Relaxed crystal structures

SrPd2Sn2 (P21/m), relaxed in r2SCAN:
{"group": "P2_1/m", "cell": {"a": 4.663, "b": 4.642, "c": 10.766, "beta": 91.17}, "sites": [["Sr", "2e", 0.2419, 0.25, 0.2452], ["Pd", "2e", 0.2581, 0.25, 0.6314], ["Pd", "2e", 0.78, 0.25, 0.0003], ["Sn", "2e", 0.2721, 0.25, 0.8799], ["Sn", "2e", 0.7518, 0.25, 0.5002]]}

Zr2Ni6Cu (C2/m), relaxed in r2SCAN:
{"group": "C2/m", "cell": {"a": 4.686, "b": 8.147, "c": 6.268, "beta": 105.99}, "sites": [["Zr", "4i", 0.391, 0, 0.7243], ["Ni", "4e", 0.25, 0.25, 0], ["Ni", "8j", 0.1253, 0.1676, 0.3441], ["Cu", "2a", 0, 0, 0]]}

Ca5Cu2 (C2/c), relaxed in r2SCAN:
{"group": "C2/c", "cell": {"a": 16.933, "b": 6.84, "c": 7.601, "beta": 97.57}, "sites": [["Ca", "4e", 0, 0.0741, 0.25], ["Ca", "8f", 0.0926, 0.3987, 0.9189], ["Ca", "8f", 0.2161, 0.0802, 0.3146], ["Cu", "8f", 0.1108, 0.2055, 0.5807]]}

Zr3Ru (Cmcm), relaxed in r2SCAN:
{"group": "Cmcm", "cell": {"a": 3.293, "b": 11.061, "c": 9.218}, "sites": [["Zr", "4c", 0, 0.4254, 0.25], ["Zr", "8f", 0, 0.1343, 0.0537], ["Ru", "4c", 0, 0.7311, 0.25]]}

Zr3Rh (I-42m), no spin, relaxed in r2SCAN:
{"group": "I-42m", "cell": {"a": 10.724, "c": 5.734}, "sites": [["Zr", "8g", 0.3547, 0, 0.5], ["Zr", "8i", 0.2951, 0.2951, 0.2513], ["Zr", "8i", 0.0956, 0.0956, 0.2643], ["Rh", "8f", 0.2939, 0, 0]]}

Nb2Ru6B (Fm-3m), relaxed in r2SCAN:
{"group": "Fm-3m", "cell": {"a": 7.902}, "sites": [["Nb", "8c", 0.25, 0.25, 0.25], ["Ru", "24e", 0.2602, 0, 0], ["B", "4a", 0, 0, 0]]}
